Relaxed structures: Pm-3m VIr3(100) on Cmcm CrB(010)

5 cells of VIr3(100) on 9 of CrB(010), with [02-1] along [001]; the film is strained by +2.6% and +2.4% in the plane and −1.6% along its normal. The learned potential PET-MAD placed the film on the substrate, for up to three pairs of terminations. DFT then relaxed up to 6 Å on each side of the interface, with the rest of the substrate held and the rest of the film rigid, and the same atoms of each slab alone.

The interface (54 B, 54 Cr, 60 Ir and 20 V atoms), relaxed in r2SCAN+rVV10:
188
Lattice="8.6958 0 0 0 8.714 0 0 0 38.4" pbc="T T F"
B 2.176 0 6.708
B 5.075 0 6.708
B 7.973 0 6.708
B 2.176 2.905 6.708
B 5.075 2.905 6.708
B 7.973 2.905 6.708
B 2.176 5.809 6.708
B 5.075 5.809 6.708
B 7.973 5.809 6.708
Cr 0.727 1.452 7.059
Cr 3.625 1.452 7.059
Cr 6.524 1.452 7.059
Cr 0.727 4.357 7.059
Cr 3.625 4.357 7.059
Cr 6.524 4.357 7.059
Cr 0.727 7.262 7.059
Cr 3.625 7.262 7.059
Cr 6.524 7.262 7.059
Cr 2.174 2.903 8.785
Cr 5.073 2.903 8.785
Cr 7.971 2.903 8.785
Cr 2.174 5.808 8.785
Cr 5.073 5.808 8.785
Cr 7.971 5.808 8.785
Cr 2.174 8.712 8.785
Cr 5.073 8.712 8.785
Cr 7.971 8.712 8.785
B 0.724 1.451 9.336
B 3.623 1.451 9.336
B 6.522 1.451 9.336
B 0.724 4.356 9.336
B 3.623 4.356 9.336
B 6.522 4.356 9.336
B 0.724 7.26 9.336
B 3.623 7.26 9.336
B 6.522 7.26 9.336
B 2.173 1.452 10.394
B 5.072 1.452 10.394
B 7.971 1.452 10.394
B 2.173 4.357 10.394
B 5.072 4.357 10.394
B 7.971 4.357 10.394
B 2.173 7.261 10.394
B 5.072 7.261 10.394
B 7.971 7.261 10.394
Cr 0.725 0 11.011
Cr 3.623 0 11.011
Cr 6.522 0 11.011
Cr 0.725 2.905 11.011
Cr 3.623 2.905 11.011
Cr 6.522 2.905 11.011
Cr 0.725 5.809 11.011
Cr 3.623 5.809 11.011
Cr 6.522 5.809 11.011
Cr 2.172 1.455 12.641
Cr 5.072 1.458 12.643
Cr 7.974 1.453 12.644
Cr 2.174 4.357 12.64
Cr 5.069 4.358 12.64
Cr 7.975 4.356 12.64
Cr 2.176 7.258 12.64
Cr 5.069 7.261 12.644
Cr 7.971 7.255 12.643
B 3.626 0.004 13.262
B 6.522 0 13.265
B 0.714 2.905 13.273
B 3.628 2.908 13.275
B 6.522 2.9 13.272
B 0.72 5.805 13.275
B 3.634 5.808 13.273
B 6.522 5.814 13.272
B 0.722 8.709 13.262
B 2.174 0 14.25
B 5.077 0.014 14.268
B 2.162 2.913 14.269
B 5.076 2.904 14.31
B 7.969 2.909 14.31
B 2.185 5.801 14.269
B 5.074 5.804 14.31
B 7.967 5.809 14.31
B 7.966 8.699 14.268
Cr 0.707 1.442 14.915
Cr 3.612 1.465 14.912
Cr 6.524 1.451 14.909
Cr 0.717 4.358 14.914
Cr 3.63 4.355 14.914
Cr 6.522 4.357 14.859
Cr 0.736 7.248 14.912
Cr 3.64 7.272 14.915
Cr 6.519 7.262 14.909
Cr 2.174 0 16.431
Cr 5.064 0.068 16.47
Cr 2.107 2.892 16.474
Cr 2.241 5.821 16.474
Cr 7.979 8.645 16.47
Cr 5.085 2.874 16.674
Cr 7.997 2.91 16.672
Cr 5.046 5.803 16.672
Cr 7.958 5.839 16.674
B 6.522 4.356 16.824
B 6.617 1.379 17.071
B 3.555 4.263 17.069
B 0.792 4.451 17.07
B 6.426 7.335 17.071
B 0.781 1.415 17.178
B 3.59 1.395 17.174
B 0.758 7.318 17.173
B 3.566 7.298 17.178
V 2.172 8.713 18.703
Ir 8.174 0.967 18.762
Ir 3.133 2.697 18.761
Ir 6.521 4.357 18.785
Ir 1.213 6.016 18.761
Ir 4.869 7.745 18.762
V 5.569 1.698 18.89
V 0.479 3.405 18.89
V 3.867 5.308 18.89
V 7.472 7.013 18.891
Ir 3.906 0.842 20.609
Ir 1.33 1.738 20.612
Ir 7.359 2.625 20.649
Ir 4.793 3.52 20.645
Ir 8.249 5.192 20.645
Ir 5.683 6.087 20.649
Ir 3.016 6.975 20.612
Ir 0.44 7.87 20.61
Ir 6.521 -0.001 20.662
Ir 2.173 4.356 20.663
Ir 8.282 0.87 22.502
V 5.649 1.74 22.541
Ir 3.042 2.591 22.502
V 0.436 3.482 22.54
Ir 6.521 4.356 22.532
V 3.912 5.23 22.54
Ir 1.303 6.121 22.502
V 7.395 6.971 22.541
Ir 4.759 7.843 22.502
V 2.174 8.713 22.567
Ir 6.521 -0.001 24.367
Ir 3.911 0.87 24.367
Ir 1.304 1.742 24.367
Ir 7.39 2.613 24.367
Ir 4.782 3.485 24.367
Ir 2.172 4.356 24.367
Ir 8.26 5.228 24.367
Ir 5.651 6.099 24.367
Ir 3.043 6.971 24.367
Ir 0.433 7.841 24.367
Ir 8.261 0.871 26.237
V 5.651 1.742 26.238
Ir 3.044 2.613 26.237
V 0.433 3.485 26.238
Ir 6.522 4.356 26.237
V 3.912 5.227 26.238
Ir 1.305 6.099 26.237
V 7.39 6.97 26.238
Ir 4.783 7.842 26.237
V 2.173 8.713 26.238
Ir 3.91 0.87 28.07
Ir 1.303 1.742 28.07
Ir 7.388 2.613 28.07
Ir 4.782 3.484 28.07
Ir 2.171 4.356 28.07
Ir 8.26 5.227 28.07
Ir 5.649 6.099 28.07
Ir 3.042 6.97 28.07
Ir 0.432 7.842 28.07
Ir 6.521 8.713 28.07
Ir 8.258 0.867 29.976
Ir 3.041 2.61 29.976
Ir 6.519 4.353 29.976
Ir 1.301 6.096 29.976
Ir 4.78 7.838 29.976
V 2.183 0.001 30.08
V 5.661 1.744 30.08
V 0.444 3.487 30.08
V 3.922 5.229 30.08
V 7.4 6.972 30.08
Ir 3.921 0.872 31.721
Ir 1.306 1.738 31.723
Ir 7.399 2.615 31.721
Ir 4.784 3.481 31.723
Ir 2.182 4.358 31.721
Ir 8.262 5.224 31.723
Ir 5.66 6.101 31.721
Ir 3.045 6.966 31.723
Ir 0.443 7.843 31.721
Ir 6.523 8.709 31.723

The strained slab of Pm-3m VIr3(100) alone (60 Ir and 20 V atoms), relaxed in r2SCAN+rVV10:
80
Lattice="8.6958 0 0 0 8.714 0 0 0 26.88" pbc="T T F"
Ir 8.26 0.867 7.042
Ir 3.042 2.61 7.042
Ir 6.521 4.353 7.042
Ir 1.303 6.094 7.042
Ir 4.782 7.838 7.042
V 2.17 0.01 7.105
V 5.648 1.751 7.105
V 0.431 3.496 7.105
V 3.909 5.238 7.105
V 7.387 6.98 7.105
Ir 6.519 0.002 8.81
Ir 3.91 0.871 8.81
Ir 1.301 1.745 8.81
Ir 7.389 2.614 8.81
Ir 4.779 3.488 8.81
Ir 2.171 4.357 8.811
Ir 8.258 5.231 8.811
Ir 5.65 6.1 8.811
Ir 3.04 6.973 8.81
Ir 0.432 7.842 8.81
Ir 8.258 0.872 10.718
Ir 3.04 2.615 10.718
Ir 6.519 4.358 10.718
Ir 1.301 6.101 10.718
Ir 4.779 7.843 10.718
V 2.174 0.003 10.765
V 5.652 1.746 10.765
V 0.435 3.488 10.765
V 3.913 5.231 10.765
V 7.391 6.974 10.765
Ir 6.52 0.002 12.564
Ir 3.91 0.873 12.564
Ir 1.302 1.744 12.564
Ir 7.388 2.615 12.564
Ir 4.78 3.487 12.564
Ir 2.171 4.358 12.564
Ir 8.259 5.23 12.564
Ir 5.649 6.101 12.564
Ir 3.041 6.973 12.564
Ir 0.432 7.844 12.564
V 2.171 0.001 14.435
Ir 8.26 0.873 14.434
V 5.649 1.744 14.435
Ir 3.042 2.616 14.434
V 0.432 3.487 14.435
Ir 6.521 4.359 14.434
V 3.91 5.229 14.435
Ir 1.303 6.101 14.434
V 7.389 6.972 14.435
Ir 4.781 7.844 14.434
Ir 6.519 0.001 16.267
Ir 3.909 0.873 16.267
Ir 1.302 1.744 16.267
Ir 7.387 2.615 16.267
Ir 4.78 3.487 16.267
Ir 2.169 4.358 16.267
Ir 8.258 5.229 16.267
Ir 5.648 6.101 16.267
Ir 3.041 6.972 16.267
Ir 0.43 7.844 16.267
Ir 8.257 0.869 18.173
Ir 3.039 2.612 18.173
Ir 6.517 4.355 18.173
Ir 1.3 6.098 18.173
Ir 4.778 7.84 18.173
V 2.181 0.003 18.277
V 5.66 1.746 18.277
V 0.442 3.489 18.277
V 3.921 5.232 18.277
V 7.399 6.974 18.277
Ir 3.919 0.874 19.918
Ir 1.304 1.74 19.919
Ir 7.398 2.617 19.918
Ir 4.783 3.483 19.919
Ir 2.18 4.36 19.918
Ir 8.261 5.226 19.919
Ir 5.658 6.103 19.918
Ir 3.043 6.969 19.919
Ir 0.441 7.846 19.918
Ir 6.522 8.711 19.919

The interface (54 B, 54 Cr, 60 Ir and 20 V atoms), relaxed in r2SCAN+rVV10:
188
Lattice="8.6958 0 0 0 8.714 0 0 0 38.4" pbc="T T F"
Cr 2.173 2.903 6.802
Cr 5.072 2.903 6.802
Cr 7.97 2.903 6.802
Cr 2.173 5.808 6.802
Cr 5.072 5.808 6.802
Cr 7.97 5.808 6.802
Cr 2.173 8.712 6.802
Cr 5.072 8.712 6.802
Cr 7.97 8.712 6.802
B 0.725 1.45 7.232
B 3.624 1.45 7.232
B 6.522 1.45 7.232
B 0.725 4.355 7.232
B 3.624 4.355 7.232
B 6.522 4.355 7.232
B 0.725 7.259 7.232
B 3.624 7.259 7.232
B 6.522 7.259 7.232
B 2.174 1.452 8.318
B 5.072 1.452 8.318
B 7.971 1.452 8.318
B 2.174 4.357 8.318
B 5.072 4.357 8.318
B 7.971 4.357 8.318
B 2.174 7.261 8.318
B 5.072 7.261 8.318
B 7.971 7.261 8.318
Cr 0.726 0.002 8.964
Cr 3.624 0.002 8.964
Cr 6.523 0.002 8.964
Cr 0.726 2.907 8.964
Cr 3.624 2.907 8.964
Cr 6.523 2.907 8.964
Cr 0.726 5.811 8.964
Cr 3.624 5.811 8.964
Cr 6.523 5.811 8.964
Cr 2.175 1.453 10.567
Cr 5.074 1.453 10.567
Cr 7.972 1.453 10.567
Cr 2.175 4.357 10.567
Cr 5.074 4.357 10.567
Cr 7.972 4.357 10.567
Cr 2.175 7.262 10.567
Cr 5.074 7.262 10.567
Cr 7.972 7.262 10.567
B 0.725 0 11.19
B 3.623 0 11.19
B 6.522 0 11.19
B 0.725 2.905 11.19
B 3.623 2.905 11.19
B 6.522 2.905 11.19
B 0.725 5.809 11.19
B 3.623 5.809 11.19
B 6.522 5.809 11.19
B 2.174 0 12.207
B 5.073 0 12.207
B 7.971 0 12.207
B 2.174 2.905 12.207
B 5.073 2.905 12.207
B 7.971 2.905 12.207
B 2.174 5.809 12.207
B 5.073 5.809 12.207
B 7.971 5.809 12.207
Cr 6.523 1.449 12.824
Cr 0.723 1.453 12.826
Cr 3.623 1.452 12.833
Cr 0.726 4.365 12.838
Cr 3.621 4.362 12.842
Cr 6.515 4.361 12.842
Cr 0.728 7.258 12.845
Cr 3.621 7.258 12.843
Cr 6.517 7.255 12.837
Cr 2.165 2.921 14.45
Cr 5.043 2.909 14.448
Cr 7.948 2.915 14.438
Cr 7.988 8.698 14.441
Cr 2.172 5.822 14.467
Cr 5.062 5.798 14.469
Cr 7.967 5.811 14.472
Cr 2.189 8.708 14.453
Cr 5.072 8.693 14.451
B 3.617 1.448 15.081
B 6.517 1.44 15.059
B 0.72 1.463 15.069
B 3.601 4.347 15.116
B 6.499 4.335 15.111
B 0.704 4.385 15.101
B 6.538 7.232 15.106
B 0.739 7.279 15.128
B 3.63 7.27 15.122
B 5.063 1.446 16.079
B 2.175 1.458 16.095
B 7.964 1.45 16.062
B 7.947 4.337 16.135
B 2.131 4.36 16.146
B 5.101 7.245 16.145
B 5.033 4.321 16.167
B 2.201 7.301 16.18
B 7.989 7.283 16.157
Cr 3.695 0.028 16.724
Cr 0.756 0.058 16.703
Cr 6.472 2.844 16.688
Cr 0.661 2.908 16.662
Cr 3.549 2.877 16.709
Cr 0.758 5.849 16.739
Cr 3.611 5.807 16.709
Cr 6.508 5.763 16.73
Cr 6.566 8.711 16.652
Ir 4.752 4.221 18.473
Ir 2.427 7.377 18.501
V 1.849 4.794 18.637
V 5.144 6.826 18.609
Ir 6.044 0.617 18.764
V 3.501 1.439 18.781
Ir 0.986 2.244 18.792
V 7.121 3.214 18.829
Ir 7.783 5.797 18.764
V 8.614 8.297 18.776
Ir 3.53 5.767 20.44
Ir 1.752 0.435 20.519
Ir 7.864 1.396 20.49
Ir 5.248 2.393 20.515
Ir 0.101 4.046 20.544
Ir 0.933 6.6 20.546
Ir 6.912 7.523 20.54
Ir 4.32 8.381 20.523
Ir 2.692 3.177 20.556
Ir 6.124 4.92 20.628
Ir 6.094 0.565 22.386
V 3.508 1.429 22.427
Ir 0.923 2.276 22.384
V 6.986 3.187 22.422
Ir 4.367 4.051 22.408
V 1.783 4.904 22.43
Ir 7.869 5.79 22.41
V 5.245 6.665 22.429
Ir 2.643 7.487 22.397
V 0.036 8.375 22.426
Ir 1.771 0.55 24.256
Ir 7.859 1.422 24.256
Ir 5.249 2.292 24.256
Ir 2.642 3.165 24.256
Ir 0.032 4.035 24.256
Ir 6.12 4.907 24.256
Ir 3.51 5.778 24.256
Ir 0.902 6.65 24.256
Ir 6.988 7.521 24.256
Ir 4.381 8.393 24.256
Ir 6.121 0.55 26.126
V 3.51 1.421 26.127
Ir 0.903 2.293 26.126
V 6.989 3.164 26.127
Ir 4.382 4.036 26.126
V 1.771 4.907 26.127
Ir 7.86 5.779 26.126
V 5.25 6.649 26.127
Ir 2.643 7.521 26.126
V 0.032 8.392 26.127
Ir 1.77 0.55 27.959
Ir 7.859 1.421 27.959
Ir 5.248 2.293 27.959
Ir 2.641 3.164 27.959
Ir 0.03 4.035 27.959
Ir 6.119 4.907 27.959
Ir 3.509 5.778 27.959
Ir 0.902 6.649 27.959
Ir 6.987 7.521 27.959
Ir 4.38 8.392 27.959
Ir 6.118 0.546 29.865
Ir 0.9 2.289 29.865
Ir 4.378 4.032 29.865
Ir 7.857 5.775 29.865
Ir 2.639 7.518 29.865
V 3.521 1.423 29.969
V 6.999 3.166 29.969
V 1.782 4.909 29.969
V 5.26 6.652 29.969
V 0.043 8.394 29.969
Ir 1.78 0.551 31.61
Ir 7.861 1.417 31.611
Ir 5.259 2.294 31.61
Ir 2.644 3.16 31.611
Ir 0.041 4.037 31.61
Ir 6.122 4.903 31.611
Ir 3.519 5.78 31.61
Ir 0.904 6.646 31.611
Ir 6.998 7.523 31.61
Ir 4.383 8.389 31.611

The interface (54 B, 54 Cr, 60 Ir and 20 V atoms), relaxed in r2SCAN+rVV10:
188
Lattice="8.6958 0 0 0 8.714 0 0 0 38.4" pbc="T T F"
B 2.176 0 6.614
B 5.075 0 6.614
B 7.973 0 6.614
B 2.176 2.905 6.614
B 5.075 2.905 6.614
B 7.973 2.905 6.614
B 2.176 5.809 6.614
B 5.075 5.809 6.614
B 7.973 5.809 6.614
Cr 0.727 1.452 6.966
Cr 3.625 1.452 6.966
Cr 6.524 1.452 6.966
Cr 0.727 4.357 6.966
Cr 3.625 4.357 6.966
Cr 6.524 4.357 6.966
Cr 0.727 7.262 6.966
Cr 3.625 7.262 6.966
Cr 6.524 7.262 6.966
Cr 2.174 2.903 8.691
Cr 5.073 2.903 8.691
Cr 7.971 2.903 8.691
Cr 2.174 5.808 8.691
Cr 5.073 5.808 8.691
Cr 7.971 5.808 8.691
Cr 2.174 8.712 8.691
Cr 5.073 8.712 8.691
Cr 7.971 8.712 8.691
B 0.724 1.451 9.242
B 3.623 1.451 9.242
B 6.522 1.451 9.242
B 0.724 4.356 9.242
B 3.623 4.356 9.242
B 6.522 4.356 9.242
B 0.724 7.26 9.242
B 3.623 7.26 9.242
B 6.522 7.26 9.242
B 2.173 1.452 10.3
B 5.072 1.452 10.3
B 7.971 1.452 10.3
B 2.173 4.357 10.3
B 5.072 4.357 10.3
B 7.971 4.357 10.3
B 2.173 7.261 10.3
B 5.072 7.261 10.3
B 7.971 7.261 10.3
Cr 0.725 0 10.918
Cr 3.623 0 10.918
Cr 6.522 0 10.918
Cr 0.725 2.905 10.918
Cr 3.623 2.905 10.918
Cr 6.522 2.905 10.918
Cr 0.725 5.809 10.918
Cr 3.623 5.809 10.918
Cr 6.522 5.809 10.918
Cr 7.974 1.451 12.543
Cr 7.969 4.357 12.544
Cr 2.184 1.447 12.552
Cr 5.064 1.452 12.553
Cr 2.183 4.357 12.554
Cr 5.063 4.361 12.552
Cr 2.185 7.259 12.561
Cr 5.062 7.264 12.561
Cr 7.971 7.261 12.552
B 0.723 2.904 13.165
B 3.624 2.904 13.179
B 6.524 2.905 13.165
B 0.727 5.813 13.17
B 3.625 5.815 13.188
B 6.523 5.816 13.171
B 0.724 8.706 13.171
B 3.622 8.708 13.188
B 6.52 8.709 13.17
B 5.071 0.004 14.185
B 7.97 -0.001 14.183
B 2.172 2.901 14.184
B 5.075 2.907 14.184
B 7.971 2.904 14.198
B 2.175 5.804 14.184
B 5.079 5.815 14.183
B 7.973 5.809 14.182
B 2.168 8.708 14.185
Cr 0.718 1.45 14.79
Cr 3.618 1.452 14.845
Cr 6.525 1.454 14.79
Cr 0.723 4.355 14.792
Cr 3.63 4.357 14.845
Cr 6.529 4.359 14.792
Cr 0.719 7.252 14.84
Cr 6.527 7.27 14.84
Cr 3.623 7.261 14.91
Cr 5.058 0.015 16.386
Cr 7.994 -0.001 16.41
Cr 2.169 2.927 16.414
Cr 5.081 2.882 16.413
Cr 2.19 5.791 16.381
Cr 5.087 5.829 16.379
Cr 7.95 5.808 16.407
Cr 2.158 8.695 16.384
Cr 7.971 2.906 16.505
B 0.764 1.442 16.867
B 6.513 1.408 16.87
B 0.733 4.402 16.877
B 6.481 4.371 16.874
B 3.572 1.454 17.055
B 3.677 4.355 17.058
B 0.726 7.21 17.054
B 6.529 7.306 17.053
B 3.628 7.255 17.431
Ir 3.636 2.899 18.674
Ir 7.983 7.255 18.674
Ir 2.838 0.276 18.791
Ir 0.158 1.149 18.803
Ir 6.236 2.025 18.805
Ir 1.041 3.771 18.806
Ir 7.121 4.643 18.804
Ir 4.442 5.518 18.794
Ir 1.906 6.458 18.788
Ir 5.369 8.052 18.789
V 7.988 2.895 20.453
Ir 7.093 0.252 20.589
V 4.54 1.159 20.559
Ir 1.928 2.003 20.591
Ir 5.348 3.789 20.59
V 2.734 4.638 20.556
Ir 0.181 5.545 20.59
V 6.253 6.349 20.558
Ir 3.639 7.253 20.616
V 1.025 8.159 20.557
Ir 2.764 0.28 22.482
Ir 0.164 1.15 22.48
Ir 6.242 2.022 22.479
Ir 3.638 2.897 22.473
Ir 1.034 3.772 22.478
Ir 7.112 4.646 22.48
Ir 4.512 5.514 22.482
Ir 1.902 6.378 22.482
Ir 7.986 7.255 22.475
Ir 5.374 8.132 22.482
Ir 7.117 0.283 24.313
V 4.507 1.154 24.313
Ir 1.9 2.026 24.313
V 7.985 2.897 24.313
Ir 5.378 3.769 24.313
V 2.768 4.64 24.313
Ir 0.161 5.512 24.313
V 6.246 6.383 24.313
Ir 3.639 7.254 24.313
V 1.029 8.125 24.313
Ir 2.767 0.283 26.183
Ir 0.16 1.155 26.183
Ir 6.246 2.026 26.183
Ir 3.638 2.898 26.183
Ir 1.028 3.768 26.183
Ir 7.116 4.64 26.183
Ir 4.506 5.511 26.183
Ir 1.899 6.383 26.183
Ir 7.985 7.254 26.183
Ir 5.377 8.126 26.183
V 4.509 1.152 27.972
V 7.988 2.895 27.972
V 2.77 4.638 27.972
V 6.248 6.381 27.972
V 1.031 8.124 27.972
Ir 7.116 0.28 28.067
Ir 1.899 2.023 28.067
Ir 5.377 3.766 28.067
Ir 0.16 5.509 28.067
Ir 3.638 7.251 28.067
Ir 2.768 0.279 29.966
Ir 0.16 1.151 29.968
Ir 6.247 2.022 29.966
Ir 3.639 2.894 29.968
Ir 1.029 3.765 29.966
Ir 7.117 4.636 29.968
Ir 4.507 5.508 29.966
Ir 1.9 6.379 29.968
Ir 7.986 7.25 29.966
Ir 5.378 8.122 29.968
V 4.51 1.156 31.652
V 7.989 2.899 31.652
V 2.771 4.642 31.652
V 6.25 6.384 31.652
V 1.032 8.127 31.652
Ir 7.119 0.276 31.788
Ir 1.902 2.019 31.788
Ir 5.38 3.762 31.788
Ir 0.163 5.505 31.788
Ir 3.641 7.248 31.788

The strained slab of Pm-3m VIr3(100) alone (60 Ir and 20 V atoms), relaxed in r2SCAN+rVV10:
80
Lattice="8.6958 0 0 0 8.714 0 0 0 26.88" pbc="T T F"
Ir 2.77 0.282 6.985
Ir 0.162 1.154 6.985
Ir 6.249 2.025 6.985
Ir 3.64 2.897 6.985
Ir 1.031 3.768 6.985
Ir 7.118 4.64 6.985
Ir 4.509 5.511 6.985
Ir 1.901 6.383 6.985
Ir 7.988 7.253 6.985
Ir 5.379 8.125 6.985
V 4.509 1.154 8.598
V 7.988 2.897 8.598
V 2.77 4.639 8.598
V 6.248 6.382 8.598
V 1.031 8.125 8.598
Ir 7.118 0.283 8.738
Ir 1.901 2.026 8.738
Ir 5.379 3.768 8.738
Ir 0.161 5.511 8.738
Ir 3.64 7.254 8.738
Ir 2.77 0.283 10.621
Ir 0.161 1.154 10.621
Ir 6.248 2.026 10.621
Ir 3.64 2.897 10.621
Ir 1.03 3.768 10.621
Ir 7.118 4.64 10.621
Ir 4.509 5.511 10.621
Ir 1.9 6.383 10.621
Ir 7.987 7.254 10.621
Ir 5.379 8.126 10.621
Ir 7.119 0.283 12.444
V 4.508 1.154 12.445
Ir 1.901 2.026 12.444
V 7.987 2.897 12.445
Ir 5.379 3.769 12.444
V 2.769 4.64 12.445
Ir 0.162 5.511 12.444
V 6.247 6.382 12.445
Ir 3.64 7.254 12.444
V 1.03 8.125 12.445
Ir 2.769 0.283 14.315
Ir 0.161 1.155 14.315
Ir 6.247 2.025 14.315
Ir 3.639 2.897 14.315
Ir 1.029 3.768 14.315
Ir 7.118 4.64 14.315
Ir 4.508 5.511 14.315
Ir 1.9 6.383 14.315
Ir 7.986 7.254 14.315
Ir 5.378 8.126 14.315
V 4.511 1.152 16.104
V 7.989 2.895 16.104
V 2.771 4.638 16.104
V 6.25 6.381 16.104
V 1.032 8.123 16.104
Ir 7.117 0.28 16.199
Ir 1.9 2.023 16.199
Ir 5.378 3.766 16.199
Ir 0.161 5.508 16.199
Ir 3.639 7.251 16.199
Ir 2.769 0.279 18.097
Ir 0.162 1.151 18.099
Ir 6.248 2.022 18.097
Ir 3.64 2.894 18.099
Ir 1.03 3.765 18.097
Ir 7.118 4.636 18.099
Ir 4.509 5.508 18.097
Ir 1.901 6.379 18.099
Ir 7.987 7.25 18.097
Ir 5.379 8.122 18.099
V 4.512 1.156 19.784
V 7.99 2.899 19.784
V 2.772 4.641 19.784
V 6.251 6.384 19.784
V 1.033 8.127 19.784
Ir 7.12 0.276 19.919
Ir 1.903 2.019 19.919
Ir 5.381 3.762 19.919
Ir 0.164 5.505 19.919
Ir 3.642 7.248 19.919
